Relaxed structures: Fd-3m Si(110) on I-42d AgAlS2(110)

4 cells of Si(110) on 2 of AgAlS2(110), with [1-12] along [1-11]; the film is strained by +3.8% and −4.2% in the plane and +0.9% along its normal. The learned potential PET-MAD placed the film on the substrate, for up to three pairs of terminations. DFT then relaxed up to 6 Å on each side of the interface, with the rest of the substrate held and the rest of the film rigid, and the same atoms of each slab alone.

The strained slab of Fd-3m Si(110) alone (H8Si96), relaxed in r2SCAN+rVV10:
104
Lattice="6.5342 0 0 -3.0976 12.696 0 0 0 35.84" pbc="T T F"
Si 4.002 0.901 6.56
Si 1.594 4.075 6.56
Si -0.814 7.249 6.56
Si 3.312 10.423 6.56
Si 3.65 3.141 7.25
Si 1.241 6.315 7.25
Si -1.166 9.489 7.25
Si 2.96 12.663 7.25
Si 3.148 0.203 8.663
Si 0.928 1.018 8.746
Si 0.741 3.377 8.663
Si 5.054 4.192 8.745
Si 4.867 6.552 8.663
Si 2.646 7.366 8.746
Si 2.459 9.726 8.663
Si 0.238 10.54 8.746
Si 4.157 0.99 10.646
Si 1.75 4.163 10.646
Si -0.658 7.338 10.646
Si 3.467 10.512 10.646
Si 6.385 0.184 10.675
Si 3.977 3.358 10.675
Si 1.569 6.531 10.675
Si -0.839 9.706 10.675
Si 3.126 0.192 12.604
Si 0.906 1 12.604
Si 0.718 3.366 12.604
Si 5.032 4.174 12.604
Si 4.845 6.54 12.604
Si 2.624 7.348 12.604
Si 2.437 9.714 12.604
Si 0.216 10.522 12.604
Si 6.393 0.192 14.542
Si 4.173 1 14.542
Si 3.985 3.366 14.542
Si 1.765 4.174 14.542
Si 1.578 6.54 14.542
Si -0.643 7.348 14.542
Si -0.83 9.714 14.542
Si 3.483 10.522 14.542
Si 3.126 0.192 16.48
Si 0.906 1 16.479
Si 0.718 3.366 16.48
Si 5.032 4.174 16.479
Si 4.845 6.54 16.48
Si 2.624 7.348 16.479
Si 2.437 9.714 16.48
Si 0.216 10.522 16.479
Si 6.393 0.192 18.417
Si 4.173 1 18.417
Si 3.985 3.366 18.417
Si 1.765 4.174 18.417
Si 1.578 6.54 18.417
Si -0.643 7.348 18.417
Si -0.83 9.714 18.417
Si 3.483 10.522 18.417
Si 3.126 0.192 20.355
Si 0.906 1 20.354
Si 0.718 3.366 20.355
Si 5.032 4.174 20.354
Si 4.845 6.54 20.355
Si 2.624 7.348 20.354
Si 2.437 9.714 20.355
Si 0.216 10.522 20.354
Si 6.393 0.192 22.292
Si 4.173 1 22.292
Si 3.985 3.366 22.292
Si 1.765 4.174 22.292
Si 1.578 6.54 22.292
Si -0.643 7.348 22.292
Si -0.83 9.714 22.292
Si 3.483 10.522 22.292
Si 3.126 0.191 24.224
Si 0.906 1.004 24.223
Si 0.718 3.365 24.224
Si 5.032 4.178 24.223
Si 4.844 6.538 24.224
Si 2.625 7.352 24.223
Si 2.436 9.713 24.224
Si 0.217 10.526 24.223
Si 6.398 0.194 26.155
Si 4.174 1.001 26.155
Si 3.99 3.368 26.155
Si 1.766 4.175 26.155
Si 1.582 6.542 26.155
Si -0.642 7.349 26.155
Si -0.826 9.716 26.155
Si 3.484 10.523 26.155
Si 3.129 0.189 28.086
Si 0.912 1.005 28.085
Si 0.721 3.363 28.086
Si 5.038 4.179 28.085
Si 4.847 6.537 28.086
Si 2.631 7.353 28.085
Si 2.439 9.711 28.086
Si 0.223 10.527 28.085
H 0.184 0.459 29.269
H 3.857 0.736 29.27
H 4.31 3.633 29.269
H 1.449 3.91 29.27
H 1.902 6.807 29.269
H -0.959 7.084 29.27
H -0.505 9.981 29.269
H 3.168 10.258 29.27
